Relaxed structures from a DFT study of Ge on P's site at the P core of the 30° Shockley partial in InP (F-43m)

They can include metastable forms and reference structures, such as a clean host or a free molecule. Learned potentials proposed many of the starting structures, and made any amorphous part.

The defect in the dipole's cell (GeIn288P287, charge +1), relaxed in r2SCAN:
576
Lattice="22.3452 -20.4671 0.9988 21.172 20.4671 -0.9253 0 0 16.707" pbc="T T T"
P 13.007 9.784 -0.4
P 27.515 9.777 -0.252
In 15.433 10.628 -0.28
In 29.912 10.642 -0.343
P 15.465 13.197 -0.262
P 17.899 6.387 -0.225
P 25.144 6.371 -0.187
In 20.314 7.226 -0.186
In 27.542 7.23 -0.239
P 20.288 9.783 -0.208
In 22.7 10.63 -0.2
P 22.704 13.186 -0.167
In 17.893 14.038 -0.181
In 25.112 14.043 -0.2
P 22.811 2.964 -0.098
In 17.965 3.832 -0.15
In 25.208 3.819 -0.115
P 17.962 16.599 -0.096
P 25.146 16.595 -0.121
In 20.391 17.468 -0.069
In 22.947 0.412 0.036
P 13.531 -0.466 0.137
In 15.859 0.431 0.055
In 20.699 -2.985 0.177
In 13.526 -3.014 0.297
In 27.981 -3.002 0.263
P 30.526 -7.242 0.403
P 32.979 -3.768 0.406
In 11.186 -6.563 0.492
In 32.946 -6.357 0.5
P 11.221 -4.067 0.494
P 8.744 -7.291 0.616
In 6.372 -2.989 0.719
In 35.422 -2.941 0.838
P 6.383 -0.43 0.879
In 4.059 0.459 1
P 42.931 -0.438 1.08
In 40.54 0.427 1.135
P 35.589 -0.392 1.221
P 4.402 3 1.244
In 6.855 3.841 1.31
P 6.917 6.399 1.428
In 35.926 3.9 1.511
P 35.975 6.442 1.553
In 9.362 7.192 1.614
P 9.97 -0.639 1.715
P 11.887 2.911 1.707
P 33.522 3.127 1.699
In 31.138 7.303 1.72
P 31.134 9.837 1.735
In 11.795 10.655 1.67
In 14.293 3.812 1.837
P 14.244 6.375 1.764
P 28.762 6.389 1.841
In 16.665 7.222 1.849
P 16.654 9.784 1.818
In 26.313 10.634 1.844
In 28.811 3.836 1.924
P 21.529 6.377 1.91
In 23.936 7.225 1.902
P 23.907 9.78 1.885
In 19.074 10.629 1.877
P 19.094 13.189 1.909
P 26.31 13.185 1.874
In 21.51 14.043 1.928
P 31.26 -0.464 2.034
P 19.19 2.975 1.96
P 26.425 2.966 1.976
In 21.596 3.822 1.981
P 21.568 16.601 2.015
In 23.986 17.467 1.989
P 24.171 -0.447 2.132
In 19.364 0.426 2.149
In 26.558 0.414 2.115
In 21.938 -16.62 2.239
P 16.972 -0.426 2.2
In 12.234 0.391 2.151
P 19.524 -17.485 2.281
P 22.006 -14.063 2.329
In 24.426 -13.214 2.339
In 21.993 -6.394 2.344
P 21.926 -3.84 2.27
In 17.099 -2.978 2.305
In 24.334 -2.999 2.284
In 33.5 0.661 2.332
In 17.208 -13.182 2.392
P 24.444 -10.655 2.373
P 17.204 -10.634 2.422
In 19.613 -9.789 2.374
In 26.865 -9.816 2.421
P 26.852 -7.255 2.392
P 19.583 -7.237 2.359
In 14.752 -6.394 2.448
P 29.226 -3.853 2.375
P 14.708 -3.843 2.405
In 31.639 -2.974 2.419
In 29.273 -6.415 2.471
In 9.975 -3.086 2.482
P 31.728 -10.694 2.566
In 12.381 -9.816 2.57
P 12.365 -7.278 2.615
P 34.165 -7.231 2.612
In 7.54 -6.428 2.71
In 36.599 -6.412 2.818
P 7.566 -3.884 2.769
In 7.853 0.41 2.816
P 36.662 -3.846 2.902
In 39.111 -3.015 3.001
P 2.952 -0.441 3.099
In 0.573 0.435 3.142
P 39.357 -0.462 3.21
In 36.976 0.38 3.293
P 8.126 2.927 3.379
P 37.101 2.957 3.55
In 10.585 3.711 3.731
P 10.583 6.301 3.727
In 34.78 7.278 3.659
In 32.378 3.994 3.819
P 32.352 6.515 3.801
In 12.999 7.198 3.833
P 13.007 9.777 3.776
In 29.927 10.668 3.835
In 27.554 7.244 3.931
P 27.528 9.795 3.923
In 15.431 10.623 3.897
P 15.46 13.19 3.915
P 15.527 2.966 3.967
P 30.043 2.966 3.987
In 17.949 3.814 4.029
P 17.888 6.374 3.951
P 25.155 6.379 3.989
In 20.305 7.222 3.99
P 20.287 9.781 3.968
In 22.701 10.635 3.975
P 22.717 13.194 4.008
In 17.886 14.031 4
In 25.129 14.056 3.975
P 22.821 2.97 4.078
In 25.217 3.826 4.058
P 17.95 16.592 4.092
P 25.191 16.615 4.055
In 20.374 17.459 4.113
P 27.744 -0.457 4.229
P 20.599 -0.437 4.227
In 15.673 0.42 4.246
In 22.986 0.42 4.218
In 30.125 0.392 4.166
P 23.126 -17.476 4.325
In 25.553 -16.615 4.335
In 18.323 -16.621 4.379
P 25.628 -14.057 4.433
In 20.805 -13.206 4.423
P 23.208 -7.245 4.439
P 25.562 -3.851 4.389
P 18.323 -3.839 4.385
In 20.721 -2.989 4.356
In 27.975 -3.004 4.435
P 13.245 -0.436 4.377
P 18.394 -14.063 4.463
In 28.054 -13.21 4.506
P 20.815 -10.648 4.46
P 28.088 -10.646 4.523
In 16.008 -9.79 4.523
In 23.23 -9.802 4.458
P 15.98 -7.244 4.517
In 18.381 -6.39 4.452
In 25.625 -6.409 4.469
In 13.48 -2.985 4.478
P 13.61 -10.656 4.621
In 30.519 -9.811 4.633
P 30.532 -7.233 4.575
P 32.988 -3.74 4.555
In 11.122 -6.357 4.672
In 32.949 -6.332 4.666
P 11.066 -3.779 4.692
P 8.737 -7.254 4.794
In 6.441 -2.998 4.896
In 35.457 -2.988 4.997
P 6.719 -0.437 4.999
In 4.282 0.424 5.133
In 33.598 0.655 5.138
P 42.882 -0.448 5.277
In 40.508 0.431 5.334
P 35.842 -0.478 5.429
P 4.44 2.981 5.408
In 6.886 3.81 5.46
P 6.93 6.376 5.587
In 35.964 3.909 5.651
P 35.991 6.447 5.728
In 9.364 7.192 5.785
In 11.793 10.656 5.841
P 11.838 2.879 5.918
P 33.58 3.102 5.871
P 14.229 6.352 5.946
In 31.14 7.307 5.903
P 31.134 9.843 5.915
In 14.269 3.783 6.03
In 28.817 3.838 6.048
P 28.764 6.392 6.014
In 16.654 7.209 6.027
P 16.649 9.773 5.995
In 26.311 10.629 6.017
P 19.192 2.975 6.131
P 21.528 6.377 6.083
In 23.935 7.225 6.073
P 23.905 9.779 6.06
In 19.07 10.622 6.054
P 19.095 13.184 6.086
P 26.302 13.179 6.056
In 21.512 14.042 6.102
P 31.497 -0.381 6.244
P 26.43 2.969 6.152
In 21.598 3.823 6.152
P 21.573 16.601 6.186
In 23.988 17.477 6.152
P 16.982 -0.437 6.294
P 24.179 -0.443 6.33
In 19.37 0.425 6.283
In 26.565 0.419 6.308
In 21.931 -16.613 6.418
P 19.517 -17.481 6.454
P 22.003 -14.056 6.507
In 24.42 -13.2 6.518
P 24.446 -10.642 6.549
P 19.588 -7.234 6.544
In 21.998 -6.392 6.525
P 14.717 -3.857 6.537
P 21.933 -3.837 6.458
P 29.259 -3.824 6.54
In 17.106 -2.988 6.461
In 24.341 -2.996 6.464
In 17.222 -13.178 6.563
P 17.211 -10.63 6.606
In 19.62 -9.786 6.554
In 26.869 -9.801 6.601
P 26.865 -7.238 6.569
In 14.763 -6.407 6.605
In 29.288 -6.393 6.64
In 31.673 -2.923 6.573
In 12.11 0.394 6.561
P 31.727 -10.694 6.739
In 12.381 -9.817 6.697
P 12.367 -7.278 6.698
P 34.161 -7.229 6.78
In 7.533 -6.447 6.905
In 9.934 -3.105 6.913
In 36.6 -6.431 7.002
P 7.53 -3.903 6.994
P 36.662 -3.867 7.09
In 39.103 -3.012 7.187
P 2.99 -0.427 7.189
In 7.679 0.438 7.227
In 0.598 0.435 7.273
P 39.349 -0.459 7.431
In 36.996 0.461 7.491
P 8.089 2.96 7.579
P 9.934 -0.633 7.747
P 37.122 3.006 7.725
In 34.778 7.3 7.819
In 10.563 3.731 7.939
In 32.361 3.941 7.934
P 10.574 6.315 7.906
P 13.006 9.781 7.949
P 32.367 6.474 7.969
In 12.995 7.203 8.011
In 29.913 10.645 8.017
P 15.555 2.971 8.143
P 17.894 6.386 8.128
In 27.544 7.233 8.102
P 20.285 9.782 8.146
P 27.516 9.782 8.1
In 15.434 10.619 8.077
P 15.465 13.187 8.098
P 30.018 3.004 8.157
In 17.965 3.832 8.201
In 25.21 3.825 8.227
P 25.145 6.376 8.165
In 20.31 7.226 8.164
In 22.698 10.63 8.151
P 22.702 13.185 8.187
In 17.892 14.033 8.177
In 25.11 14.038 8.155
P 25.132 16.591 8.235
In 30.193 0.461 8.272
P 22.814 2.968 8.253
P 17.961 16.596 8.268
In 20.39 17.465 8.29
P 20.554 -0.431 8.405
P 27.822 -0.443 8.394
In 15.859 0.437 8.395
In 22.953 0.416 8.396
P 23.136 -17.475 8.493
In 25.566 -16.618 8.496
In 20.707 -2.983 8.532
P 13.523 -0.483 8.497
In 18.357 -16.605 8.56
P 18.403 -14.051 8.642
P 25.631 -14.059 8.599
In 20.813 -13.197 8.603
P 20.824 -10.641 8.639
In 23.238 -9.794 8.637
P 23.22 -7.236 8.617
In 18.37 -6.384 8.629
In 25.637 -6.395 8.645
P 18.304 -3.831 8.564
P 25.585 -3.836 8.566
In 13.553 -3.037 8.649
In 28.002 -2.996 8.602
In 28.063 -13.229 8.67
P 28.09 -10.659 8.695
In 15.996 -9.784 8.698
P 15.964 -7.234 8.698
P 30.526 -7.236 8.75
P 32.966 -3.758 8.728
P 13.586 -10.625 8.79
In 30.516 -9.816 8.807
In 11.182 -6.567 8.836
In 32.945 -6.353 8.842
P 11.231 -4.055 8.845
P 8.742 -7.285 8.976
In 6.354 -3.007 9.092
In 35.417 -3.025 9.16
P 6.391 -0.444 9.225
In 4.058 0.465 9.345
P 42.935 -0.441 9.449
P 35.721 -0.46 9.533
In 40.552 0.43 9.516
P 4.408 3.001 9.597
In 6.868 3.823 9.665
In 35.995 3.934 9.824
P 6.921 6.384 9.775
In 33.556 0.677 9.929
P 35.983 6.463 9.895
P 9.974 -0.644 9.994
P 33.572 3.156 10.049
In 9.36 7.197 9.97
In 11.795 10.653 10.02
P 11.892 2.915 10.069
P 14.244 6.377 10.119
In 31.148 7.286 10.068
P 31.139 9.824 10.089
In 14.302 3.816 10.2
In 28.795 3.854 10.232
P 28.762 6.4 10.19
In 16.667 7.222 10.207
P 16.654 9.783 10.176
P 23.905 9.781 10.237
In 19.074 10.626 10.233
In 26.311 10.634 10.196
P 26.309 13.185 10.229
P 19.188 2.976 10.31
P 26.421 2.968 10.323
In 21.594 3.824 10.328
P 21.526 6.378 10.26
In 23.932 7.228 10.251
P 19.093 13.186 10.266
In 21.51 14.04 10.285
P 31.394 -0.434 10.449
P 21.566 16.598 10.372
In 23.981 17.466 10.35
P 16.961 -0.427 10.541
P 24.195 -0.441 10.485
In 12.249 0.401 10.506
In 19.354 0.427 10.493
In 26.587 0.419 10.459
P 19.531 -17.479 10.637
In 21.947 -16.614 10.594
P 21.936 -3.834 10.626
In 24.346 -2.993 10.637
P 22.008 -14.057 10.684
In 17.224 -13.173 10.739
In 24.428 -13.207 10.692
P 24.449 -10.646 10.726
In 19.619 -9.783 10.728
P 19.589 -7.231 10.714
P 26.864 -7.239 10.745
In 21.999 -6.389 10.698
P 29.254 -3.829 10.725
In 17.104 -2.98 10.656
P 17.209 -10.627 10.776
In 26.87 -9.803 10.772
In 14.757 -6.4 10.799
In 29.287 -6.401 10.821
P 14.714 -3.848 10.764
In 9.973 -3.114 10.836
In 31.683 -2.994 10.78
P 31.725 -10.69 10.916
In 12.383 -9.823 10.911
P 12.368 -7.285 10.951
P 34.161 -7.23 10.958
In 7.539 -6.43 11.074
P 7.561 -3.882 11.133
In 36.597 -6.421 11.176
In 7.813 0.422 11.17
P 36.647 -3.846 11.261
In 39.097 -3.014 11.356
P 2.947 -0.441 11.441
In 0.572 0.437 11.501
P 39.294 -0.45 11.576
In 36.942 0.48 11.652
P 8.143 2.928 11.736
P 37.108 3.019 11.907
In 34.785 7.274 12.008
In 10.61 3.727 12.107
P 10.585 6.314 12.078
P 32.365 6.471 12.149
P 13.008 9.784 12.128
In 32.325 3.948 12.157
In 13.003 7.206 12.19
In 29.925 10.66 12.184
P 15.536 2.972 12.324
P 29.991 3.004 12.339
P 17.892 6.376 12.307
P 25.148 6.381 12.339
In 20.307 7.222 12.344
In 27.544 7.246 12.28
P 20.289 9.78 12.322
P 27.524 9.793 12.275
In 15.432 10.63 12.254
In 22.701 10.633 12.329
P 15.457 13.2 12.276
In 25.127 14.053 12.333
P 22.814 2.969 12.425
In 17.955 3.817 12.383
In 25.206 3.83 12.402
P 22.716 13.191 12.363
In 17.885 14.037 12.353
P 17.943 16.599 12.445
P 25.191 16.612 12.409
In 30.143 0.471 12.513
In 20.371 17.461 12.468
P 27.788 -0.452 12.574
P 20.588 -0.438 12.57
In 15.671 0.424 12.591
In 22.975 0.42 12.556
P 23.127 -17.474 12.681
In 18.357 -16.602 12.737
In 25.554 -16.612 12.69
P 18.319 -3.839 12.74
P 25.576 -3.841 12.743
In 20.718 -2.989 12.707
P 13.25 -0.428 12.719
P 25.627 -14.054 12.784
P 18.396 -14.049 12.82
In 20.811 -13.197 12.779
P 20.818 -10.641 12.815
In 23.234 -9.796 12.812
P 23.214 -7.238 12.794
In 18.377 -6.39 12.805
In 25.632 -6.402 12.823
In 13.47 -2.982 12.829
In 27.994 -3.006 12.79
In 28.054 -13.21 12.851
P 28.087 -10.646 12.871
In 16.004 -9.792 12.876
P 15.975 -7.245 12.874
P 30.525 -7.236 12.931
P 32.971 -3.769 12.929
P 13.604 -10.661 12.971
In 30.516 -9.815 12.988
In 11.125 -6.376 13.012
In 32.948 -6.366 13.027
P 11.072 -3.811 13.027
P 8.737 -7.264 13.149
In 6.441 -2.994 13.273
P 6.681 -0.432 13.339
In 35.42 -3.009 13.351
In 4.264 0.429 13.475
P 42.858 -0.444 13.628
P 35.692 -0.441 13.72
In 40.478 0.435 13.693
P 4.438 2.984 13.76
In 6.881 3.823 13.813
P 6.93 6.388 13.931
In 35.985 3.929 14.031
P 35.978 6.46 14.093
In 9.367 7.195 14.142
In 33.534 0.677 14.25
P 33.559 3.16 14.246
In 31.14 7.296 14.248
In 11.796 10.654 14.199
P 11.877 2.919 14.259
P 14.244 6.378 14.3
P 16.656 9.786 14.349
P 31.134 9.831 14.259
In 14.286 3.812 14.384
In 28.777 3.86 14.431
P 21.526 6.373 14.437
P 28.754 6.404 14.365
In 16.666 7.224 14.382
In 23.932 7.22 14.43
P 23.899 9.771 14.415
In 19.076 10.629 14.407
In 26.304 10.617 14.373
P 19.098 13.189 14.436
P 26.292 13.162 14.411
P 19.192 2.974 14.486
P 26.406 2.967 14.498
In 21.597 3.82 14.507
In 21.515 14.045 14.456
P 21.576 16.603 14.536
In 23.992 17.478 14.508
P 31.362 -0.45 14.635
P 16.974 -0.434 14.646
In 19.363 0.423 14.632
In 26.543 0.417 14.638
P 24.16 -0.448 14.663
P 19.514 -17.479 14.818
In 21.933 -16.613 14.776
P 21.928 -3.839 14.809
In 17.092 -2.984 14.813
In 24.337 -2.999 14.816
P 22.001 -14.057 14.862
In 17.219 -13.175 14.924
In 24.42 -13.202 14.872
P 24.445 -10.644 14.903
In 19.615 -9.786 14.909
P 19.582 -7.234 14.898
P 26.86 -7.243 14.924
In 21.993 -6.393 14.879
P 14.704 -3.851 14.894
P 29.245 -3.836 14.909
In 12.071 0.404 14.886
P 17.204 -10.628 14.962
In 26.868 -9.807 14.955
In 14.753 -6.4 14.959
In 29.283 -6.407 15.004
In 31.675 -3.008 14.981
P 31.729 -10.692 15.093
In 12.379 -9.82 15.053
P 12.362 -7.283 15.052
P 34.162 -7.232 15.142
In 9.941 -3.087 15.243
In 7.52 -6.459 15.258
P 7.537 -3.933 15.342
In 36.592 -6.405 15.358
P 36.637 -3.832 15.454
In 39.089 -3.009 15.538
P 2.988 -0.425 15.54
In 0.599 0.434 15.618
In 7.657 0.468 15.566
P 39.268 -0.447 15.767
In 36.898 0.46 15.899
P 8.062 2.998 15.935
Ge 9.922 -0.606 16.008
P 37.096 3.007 16.103
In 34.768 7.299 16.2
In 10.555 3.719 16.272
P 10.576 6.312 16.259
P 32.352 6.484 16.323
In 32.321 3.955 16.366
In 12.994 7.206 16.365
P 15.561 2.971 16.495
P 29.982 3.001 16.508
P 27.742 -0.455 16.732
In 30.097 0.461 16.681
P 23.135 -17.478 16.847
P 20.547 -0.433 16.755
In 18.338 -16.609 16.922
In 25.565 -16.619 16.85
P 18.295 -3.83 16.916
P 25.568 -3.848 16.919
P 18.394 -14.055 17
P 25.632 -14.06 16.952
In 20.807 -13.202 16.959
In 28.064 -13.229 17.022
P 28.089 -10.661 17.048
P 20.818 -10.647 16.992
In 23.232 -9.802 16.991
P 23.211 -7.245 16.97
In 18.362 -6.383 16.983
In 25.627 -6.406 17.001
In 15.989 -9.782 17.056
P 15.955 -7.232 17.052
P 13.579 -10.623 17.152
In 30.517 -9.82 17.164
